Relaxed crystal structures

LiFeMoO4Cl (P21/m), relaxed in r2SCAN:
{"group": "P2_1/m", "cell": {"a": 5.045, "b": 6.835, "c": 7.011, "beta": 91.75}, "sites": [["Li", "2a", 0, 0, 0], ["Fe", "2e", 0.319, 0.25, 0.249], ["Mo", "2e", 0.4998, 0.25, 0.7617], ["O", "2e", 0.2434, 0.25, 0.9317], ["O", "2e", 0.3542, 0.25, 0.5337], ["O", "4f", 0.2984, 0.5371, 0.2065], ["Cl", "2e", 0.8121, 0.25, 0.2312]]}

LiFeSi2O6 (C2/c), relaxed in r2SCAN:
{"group": "C2/c", "cell": {"a": 9.702, "b": 8.696, "c": 5.3, "beta": 110.34}, "sites": [["Li", "4e", 0, 0.2515, 0.25], ["Fe", "4e", 0, 0.8963, 0.25], ["Si", "8f", 0.2964, 0.0893, 0.2669], ["O", "8f", 0.1166, 0.0861, 0.1502], ["O", "8f", 0.3677, 0.2579, 0.3294], ["O", "8f", 0.3554, 0.0005, 0.0543]]}

Li3MgOsO5 (C2/c), relaxed in r2SCAN:
{"group": "C2/c", "cell": {"a": 5.139, "b": 14.482, "c": 5.804, "beta": 124.38}, "sites": [["Os", "4e", 0, 0.0944, 0.25], ["Mg", "4e", 0, 0.3024, 0.25], ["Li", "4e", 0, 0.5034, 0.25], ["Li", "4e", 0, 0.695, 0.25], ["Li", "4e", 0, 0.8932, 0.25], ["O", "4a", 0, 0, 0], ["O", "8f", -0.0078, 0.1928, 0.0132], ["O", "8f", 0.4616, 0.1002, 0.4821]]}

Li4Mg2Os2O9 (C2/m), relaxed in r2SCAN:
{"group": "C2/m", "cell": {"a": 10.042, "b": 3.917, "c": 9.277, "beta": 116.38}, "sites": [["Os", "4i", 0.1579, 0, 0.2113], ["Mg", "4i", 0.9915, 0.5, 0.3355], ["Li", "4i", 0.3195, 0.5, 0.4617], ["Li", "4i", 0.3272, 0.5, 0.101], ["O", "2a", 0, 0, 0], ["O", "4i", 0.1583, 0.5, 0.2314], ["O", "4i", 0.3328, 0, 0.4295], ["O", "4i", 0.0206, 0, 0.3163], ["O", "4i", 0.3023, 0, 0.1283]]}

Li4Mg2Ru2O9 (C2/m), relaxed in r2SCAN:
{"group": "C2/m", "cell": {"a": 9.885, "b": 3.937, "c": 9.168, "beta": 115.44}, "sites": [["Ru", "4i", 0.159, 0, 0.2116], ["Mg", "4i", 0.994, 0.5, 0.3347], ["Li", "4i", 0.3199, 0.5, 0.4592], ["Li", "4i", 0.3298, 0.5, 0.1019], ["O", "2a", 0, 0, 0], ["O", "4i", 0.1576, 0.5, 0.234], ["O", "4i", 0.3324, 0, 0.4283], ["O", "4i", 0.0195, 0, 0.3169], ["O", "4i", 0.3026, 0, 0.127]]}
